Relaxed surfaces of Ti19N16Ge4 (R-3m)

Miller indices refer to the conventional cell with roughly a = 3.0 Å, c = 160.6 Å. A slab's termination, or an adsorbate's site, needn't be the most stable one. Unless it was free, the lattice is the bulk crystal's, which may come from another functional.

A (1 0 -1 16) slab (20 Ge, 80 N and 95 Ti atoms), relaxed in r2SCAN:
195
Lattice="2.9985 0 0 0 55.2962 0 0 0 31.1335" pbc="T T F"
Ti 0 37.923 7.75
N 0 22.322 8.032
N 1.499 39.208 8.084
N 1.499 25.011 8.213
N 0 27.686 8.523
Ge 0 33.479 8.566
Ti 0 40.565 8.786
Ti 1.499 21.579 8.865
Ti 0 24.08 8.928
Ti 1.499 35.69 8.918
N 1.499 41.97 9.099
Ti 1.499 26.653 9.151
N 0 36.998 9.534
Ti 0 29.101 9.731
Ti 0 43.274 9.756
Ge 0 19.634 9.969
Ti 1.499 31.712 9.961
Ti 1.499 38.368 10.117
N 1.499 44.729 10.091
N 0 6.376 10.189
N 1.499 23.016 10.298
N 0 25.636 10.557
N 0 39.815 10.633
Ge 0 17.303 10.695
Ti 0 46.071 10.725
N 1.499 28.246 10.848
Ti 1.499 5.544 10.987
N 1.499 47.506 11.037
N 0 30.865 11.052
Ge 1.499 34.123 11.05
Ti 1.499 41.226 11.164
Ti 0 7.894 11.393
Ti 0 22.12 11.463
Ti 0 36.355 11.519
Ti 1.499 24.628 11.648
N 0 42.598 11.639
N 0 0.203 11.658
Ti 1.499 10.529 11.749
Ti 0 48.844 11.681
Ti 0 27.23 11.922
Ti 0 13.123 12.002
N 1.499 50.298 12
Ti 1.499 1.271 12.052
Ti 1.499 15.681 12.119
N 1.499 37.662 12.1
Ti 1.499 43.979 12.139
Ge 0 3.598 12.235
Ti 1.499 29.895 12.205
N 1.499 6.966 12.475
Ti 0 32.384 12.523
Ge 1.499 20.337 12.638
Ti 0 39.066 12.622
N 0 45.392 12.609
Ti 0 51.633 12.634
N 0 9.598 12.74
N 0 23.66 12.801
N 1.499 12.178 13.006
N 1.499 53.069 12.995
N 1.499 26.269 13.059
Ti 1.499 46.789 13.09
N 0 14.777 13.231
N 1.499 40.466 13.153
Ge 1.499 17.983 13.254
N 0 28.858 13.339
Ti 0 54.483 13.356
Ti 0 6.055 13.624
N 1.499 31.47 13.614
Ti 0 41.883 13.611
N 0 48.195 13.574
Ge 0 34.792 13.698
Ti 1.499 8.609 13.881
Ti 1.499 22.747 13.937
N 1.499 0.662 13.972
Ti 0 11.202 14.134
Ti 1.499 37.016 14.063
N 1.499 43.269 14.124
Ti 1.499 49.607 14.054
Ti 0 25.264 14.175
Ti 1.499 13.791 14.395
Ti 1.499 27.879 14.456
N 0 51.008 14.532
Ti 0 2.032 14.568
N 0 38.348 14.605
Ti 0 44.676 14.62
Ti 0 16.293 14.698
Ti 0 30.497 14.717
Ge 1.499 4.244 14.884
N 0 7.605 15.002
Ti 1.499 32.991 15.02
Ti 1.499 52.421 15.025
N 1.499 46.085 15.086
Ti 1.499 39.728 15.17
N 1.499 10.206 15.295
Ge 0 21.017 15.252
N 1.499 24.299 15.329
N 0 53.836 15.482
N 0 12.797 15.565
N 0 26.891 15.568
Ti 0 47.492 15.567
N 0 41.148 15.651
N 1.499 15.389 15.805
N 1.499 29.481 15.839
Ge 0 18.67 15.882
N 1.499 48.898 16.048
Ti 1.499 55.255 15.963
Ti 1.499 6.696 16.113
N 0 32.082 16.132
Ti 1.499 42.562 16.109
Ge 1.499 35.444 16.249
Ti 0 9.191 16.416
Ti 0 23.394 16.436
N 0 1.339 16.529
Ti 0 50.307 16.513
Ti 0 37.655 16.566
N 0 43.976 16.602
Ti 1.499 11.808 16.678
Ti 1.499 25.896 16.739
Ti 0 14.423 16.958
Ti 0 28.485 16.999
N 1.499 51.714 17.01
Ti 1.499 2.671 17.071
Ti 1.499 45.377 17.079
Ti 1.499 16.94 17.197
N 1.499 39.025 17.162
Ti 1.499 31.078 17.253
Ge 0 4.895 17.436
N 1.499 8.217 17.519
Ti 0 33.632 17.51
Ti 0 53.101 17.522
N 0 46.788 17.559
N 0 10.829 17.794
Ti 0 40.5 17.777
Ge 1.499 21.704 17.879
N 0 24.91 17.903
Ti 1.499 48.194 18.043
N 1.499 54.517 17.98
N 1.499 13.418 18.075
N 1.499 27.509 18.127
N 1.499 41.914 18.138
N 0 16.027 18.333
N 0 30.089 18.394
Ti 0 0.621 18.512
Ge 1.499 19.35 18.495
Ti 0 43.35 18.499
N 0 49.592 18.524
Ti 0 7.303 18.61
N 1.499 32.721 18.659
Ti 1.499 9.792 18.928
Ge 0 36.09 18.898
N 1.499 2.026 19.034
Ti 1.499 24.006 19.014
Ti 1.499 51.005 18.994
Ti 0 26.564 19.132
Ti 1.499 38.417 19.081
N 1.499 44.685 19.134
Ti 0 12.457 19.211
Ti 1.499 29.158 19.385
Ti 1.499 15.059 19.485
N 0 39.484 19.476
Ti 0 46.139 19.453
N 0 52.385 19.494
Ti 0 3.332 19.614
Ti 0 17.567 19.671
Ti 0 31.793 19.74
Ti 1.499 53.757 19.969
Ge 1.499 5.564 20.083
N 0 8.823 20.082
Ti 1.499 34.143 20.146
N 1.499 47.477 20.096
N 1.499 11.441 20.285
Ge 0 22.385 20.438
Ti 0 48.912 20.408
N 0 55.169 20.501
N 0 14.051 20.577
N 1.499 16.672 20.836
N 0 33.311 20.944
Ti 1.499 1.319 21.016
N 1.499 50.255 21.042
Ti 1.499 7.975 21.172
Ge 0 20.053 21.164
Ti 0 10.586 21.403
Ti 0 51.709 21.378
N 0 2.69 21.599
Ti 1.499 13.034 21.983
N 1.499 53.013 22.034
Ti 1.499 3.997 22.215
Ti 0 15.607 22.206
Ti 1.499 18.108 22.268
Ti 0 54.418 22.347
Ge 0 6.208 22.567
N 0 12.001 22.61
N 1.499 14.676 22.92
N 1.499 0.479 23.049
N 0 17.366 23.102
Ti 0 1.764 23.383

A (1 0 -1 13) slab (20 Ge, 80 N and 95 Ti atoms), relaxed in r2SCAN with the first 104 atoms held:
195
Lattice="2.9985 0 0 -1.4992 54.7036 0 0 0 30.0586" pbc="T T F"
N 1.499 5.802 11.655
Ti 0 35.147 11.678
N 0 0.84 11.813
N 0 17.458 11.858
Ti 1.499 37.733 12.019
N 0 50.587 11.97
N 1.499 45.618 12.13
Ti 0 7.186 12.248
N 1.499 20.041 12.2
Ge 1.499 28.274 12.238
Ti 1.499 2.217 12.408
N 0 31.557 12.432
Ti 0 40.237 12.377
N 0 22.612 12.544
Ti 0 13.932 12.599
Ti 1.499 51.952 12.568
Ge 1.499 25.895 12.738
Ti 0 46.983 12.728
N 1.499 8.551 12.846
N 1.499 34.128 12.777
N 0 3.582 13.006
Ti 1.499 16.436 12.957
N 0 36.711 13.118
N 0 53.329 13.163
Ti 0 19.022 13.298
N 1.499 48.367 13.322
Ti 0 9.857 13.456
Ti 1.499 30.589 13.521
N 1.499 39.279 13.463
Ti 1.499 4.948 13.603
Ti 1.499 21.595 13.642
Ge 0 42.63 13.643
Ti 0 0 13.759
Ge 1.499 12.074 13.874
Ti 0 33.109 13.875
Ti 0 49.755 13.914
Ti 0 24.115 13.997
N 0 15.424 14.055
Ti 1.499 44.846 14.062
N 0 6.336 14.196
Ti 1.499 35.682 14.219
N 1.499 1.375 14.354
N 1.499 17.992 14.399
N 1.499 51.121 14.512
Ti 0 38.267 14.56
N 0 20.575 14.741
N 0 46.152 14.672
Ti 1.499 7.721 14.789
Ge 0 28.808 14.779
Ti 0 2.752 14.949
Ti 1.499 40.771 14.918
N 1.499 32.092 14.974
Ti 1.499 14.466 15.14
N 1.499 23.146 15.085
Ti 0 52.486 15.109
Ge 0 26.429 15.279
N 0 34.662 15.318
Ti 1.499 47.517 15.269
N 0 9.086 15.387
N 1.499 4.116 15.547
Ti 0 16.97 15.499
N 1.499 37.246 15.659
N 1.499 53.863 15.704
Ti 1.499 19.556 15.84
N 0 48.901 15.863
Ti 1.499 10.392 15.997
N 0 39.814 16.004
Ti 0 5.483 16.144
Ti 0 31.123 16.062
Ti 0 22.129 16.183
Ge 1.499 43.164 16.184
Ti 1.499 0.534 16.3
Ge 0 12.608 16.416
Ti 1.499 33.643 16.417
Ti 1.499 24.649 16.538
Ti 1.499 50.289 16.456
N 1.499 15.958 16.596
Ti 0 45.38 16.603
N 1.499 6.871 16.737
Ti 0 36.216 16.76
N 0 1.909 16.895
N 0 18.526 16.941
Ti 1.499 38.802 17.101
N 0 51.656 17.053
N 1.499 46.686 17.213
Ti 0 8.255 17.331
N 1.499 21.11 17.282
Ge 1.499 29.343 17.32
Ti 1.499 3.286 17.491
N 0 32.626 17.515
Ti 0 41.306 17.459
N 0 23.68 17.626
Ti 0 15 17.682
Ti 1.499 53.02 17.651
Ge 1.499 26.963 17.821
Ti 0 48.051 17.81
N 1.499 9.62 17.928
N 1.499 35.196 17.859
Ti 1.499 17.505 18.04
N 0 4.651 18.088
N 0 37.78 18.201
N 0 54.397 18.246
Ti 0 20.09 18.381
N 1.499 49.435 18.404
N 0 30.519 7.597
Ti 1.499 51.079 7.711
Ti 0 45.997 7.812
N 0 52.367 8.06
N 1.499 47.286 8.197
Ti 1.499 29.644 8.349
N 0 35.631 8.271
Ge 0 41.523 8.525
Ti 0 48.622 8.837
Ti 1.499 53.676 8.833
Ti 0 31.975 8.876
Ti 1.499 43.742 8.926
Ti 1.499 34.707 9.035
N 0 14.377 9.196
N 1.499 0.385 9.262
Ge 0 27.645 9.369
N 1.499 50.074 9.4
Ti 0 37.084 9.49
N 0 45.041 9.577
Ti 1.499 39.662 9.827
N 0 19.513 9.897
N 1.499 31 9.905
Ti 0 1.661 9.99
Ti 1.499 13.52 9.959
Ge 0 25.309 10.147
Ti 0 51.432 10.062
N 0 33.6 10.238
Ti 1.499 46.422 10.2
N 1.499 3.095 10.437
N 0 8.214 10.491
Ti 0 15.856 10.474
N 1.499 36.159 10.582
N 1.499 52.825 10.641
Ti 1.499 18.586 10.653
N 0 47.85 10.762
Ti 1.499 9.243 10.909
N 0 38.76 10.877
Ti 0 30.038 11.022
Ge 1.499 42.07 10.992
Ti 0 20.963 11.126
Ti 0 4.408 11.178
Ge 0 11.539 11.178
Ti 1.499 49.248 11.321
Ti 0 54.186 11.251
Ti 1.499 32.581 11.351
N 1.499 14.883 11.5
Ti 1.499 23.565 11.474
Ti 0 44.318 11.524
Ti 0 10.918 18.543
Ti 1.499 31.673 18.585
N 1.499 40.355 18.559
Ti 0 1.084 18.723
Ti 1.499 5.993 18.65
Ti 1.499 22.656 18.708
Ti 0 34.275 18.932
Ge 0 43.696 18.879
Ti 0 50.903 18.92
Ti 0 25.199 19.037
Ge 1.499 13.157 19.078
Ti 1.499 45.988 19.149
N 0 16.474 19.183
N 0 7.379 19.262
Ti 1.499 36.652 19.406
N 1.499 51.994 19.359
N 1.499 2.398 19.46
N 1.499 19.077 19.476
Ti 0 39.382 19.585
N 0 47.017 19.556
N 0 21.636 19.82
Ti 0 3.839 19.915
Ti 1.499 8.805 19.853
Ge 0 29.929 19.912
Ti 1.499 41.719 20.101
Ti 1.499 15.57 20.235
N 1.499 24.237 20.154
N 0 35.725 20.162
N 0 10.162 20.49
Ti 0 18.151 20.568
N 1.499 5.118 20.651
Ge 0 27.591 20.69
N 0 40.86 20.862
Ti 1.499 20.528 21.024
Ti 0 6.519 21.06
Ti 1.499 11.453 21.15
Ti 0 23.261 21.183
Ge 0 13.689 21.533
Ti 1.499 25.592 21.711
N 1.499 7.852 21.826
N 0 19.604 21.787
Ti 0 9.131 22.218
N 0 24.716 22.462
